Relaxed surfaces of In5SbTe4 (I4/mmm)

Miller indices refer to the conventional cell with roughly a = 4.3 Å, c = 30.7 Å. A slab's termination, or an adsorbate's site, needn't be the most stable one. Unless it was free, the lattice is the bulk crystal's, which may come from another functional.

A (001) slab (5 In, 1 Sb and 4 Te atoms), relaxed in r2SCAN+rVV10 with the first 2 atoms held:
10
Lattice="4.3516 0 0 0 4.3516 0 0 0 26.7648" pbc="T T F"
In 2.176 2.176 13.305
Te 0 0 13.449
Te 0 0 6.97
In 2.176 2.176 7.371
In 0 0 10.134
Sb 2.176 2.176 10.308
Te 2.176 2.176 16.53
In 0 0 16.6
In 2.176 2.176 19.506
Te 0 0 19.788

A (001) slab (5 In, 1 Sb and 4 Te atoms), relaxed in r2SCAN+rVV10:
10
Lattice="4.3516 0 0 0 4.3516 0 0 0 26.7064" pbc="T T F"
Te 2.176 2.176 7.141
In 0 0 7.298
Te 0 0 10.249
In 2.176 2.176 10.291
In 0 0 13.353
Sb 2.176 2.176 13.353
In 2.176 2.176 16.415
Te 0 0 16.457
In 0 0 19.408
Te 2.176 2.176 19.565

A (110) slab (20 In, 4 Sb and 16 Te atoms), relaxed in r2SCAN+rVV10:
40
Lattice="6.1541 0 0 -3.077 15.4108 0 0 0 23.5711" pbc="T T F"
Te -0.002 3.102 6.928
Te 3.077 6.132 6.901
Te 0 9.279 6.901
Te 3.079 12.309 6.928
Sb 3.077 0 7.107
In 0 6.171 7.248
In 3.077 9.24 7.248
In 3.076 3.041 7.291
In 0.001 12.37 7.291
In 0 0 7.41
In 0.001 3.02 10.005
In 3.077 6.204 9.999
In 0 9.207 9.999
In 3.076 12.391 10.005
In 3.077 0 10.071
Te 0 6.131 10.245
Te 3.077 9.28 10.245
Te 3.078 3.165 10.272
Te -0.001 12.246 10.272
Sb 0 0 10.378
Sb 3.077 0 13.193
Te 0.001 3.165 13.299
Te 3.077 6.131 13.326
Te 0 9.28 13.326
Te 3.076 12.246 13.299
In 0 0 13.5
In 3.078 3.02 13.566
In 0 6.204 13.572
In 3.077 9.207 13.572
In -0.001 12.391 13.566
In 3.077 0 16.161
In -0.001 3.041 16.28
In 3.077 6.171 16.323
In 0 9.24 16.323
In 3.078 12.37 16.28
Sb 0 0 16.464
Te 3.075 3.102 16.643
Te 0.002 12.309 16.643
Te 0 6.132 16.67
Te 3.077 9.279 16.67

A (112) slab (20 In, 4 Sb and 16 Te atoms), relaxed in r2SCAN+rVV10:
40
Lattice="6.1541 0 0 0 15.715 0 0 0 25.8138" pbc="T T F"
Te 3.077 8.728 6.842
In 0 8.81 7.202
Te 0 11.774 7.544
In 3.077 11.553 7.862
Sb 3.077 14.61 8.342
In 0 14.588 8.681
Te 0 1.956 8.818
In 3.077 1.758 9.155
Te 3.077 4.814 9.358
In 3.077 7.867 9.707
In 0 4.83 9.777
Te 0 7.886 10.099
In 0 11.025 10.586
Te 3.077 10.778 10.741
In 3.077 13.931 11.23
Sb 0 13.924 11.553
In 0 1.212 11.847
Te 3.077 1.282 12.08
In 3.077 4.307 12.425
Te 0 4.197 12.674
Te 3.077 7.3 13.14
In 0 7.19 13.389
Te 0 10.215 13.734
In 3.077 10.286 13.967
Sb 3.077 13.288 14.26
In 0 13.282 14.584
Te 0 0.72 15.073
In 3.077 0.472 15.227
Te 3.077 3.611 15.715
In 3.077 6.668 16.037
In 0 3.631 16.107
Te 0 6.683 16.456
In 0 9.739 16.659
Te 3.077 9.542 16.995
In 3.077 12.624 17.133
Sb 0 12.602 17.472
In 0 15.659 17.951
Te 3.077 15.438 18.27
In 3.077 2.687 18.612
Te 0 2.77 18.972

A (114) slab (20 In, 4 Sb and 16 Te atoms), relaxed in r2SCAN+rVV10 with the first 18 atoms held:
40
Lattice="6.1541 0 0 3.077 16.5941 0 0 0 27.499" pbc="T T F"
In 3.077 8.106 11.21
Te 3.077 1.124 11.735
In 6.154 1.178 11.756
Sb 3.077 10.888 12.321
In 6.154 10.888 12.321
In 3.077 4.005 12.885
Te 6.154 4.058 12.907
In 3.077 13.67 13.432
Te 6.154 13.804 13.485
Te 3.077 6.831 14.014
In 6.154 6.965 14.067
In 3.077 0.037 14.614
Te 3.077 16.577 14.592
In 3.077 9.747 15.178
Sb 6.154 9.747 15.178
In 6.154 2.864 15.743
Te 3.077 2.917 15.764
In 6.154 12.529 16.289
Te 6.154 6.738 6.971
In 3.077 6.714 7.366
Te 3.077 9.543 8.191
In 6.154 9.302 8.436
Sb 6.154 12.112 9.525
In 6.154 5.398 9.745
In 3.077 12.138 9.687
Te 3.077 5.235 9.964
Te 3.077 15.061 10.385
In 6.154 14.857 10.684
Te 6.154 8.052 11.169
Te 3.077 12.583 16.33
In 3.077 5.779 16.815
Te 6.154 5.575 17.114
Te 6.154 15.401 17.535
In 6.154 8.498 17.812
In 3.077 15.237 17.754
Sb 3.077 8.523 17.974
In 3.077 11.334 19.063
Te 6.154 11.093 19.308
In 6.154 13.921 20.133
Te 3.077 13.898 20.528
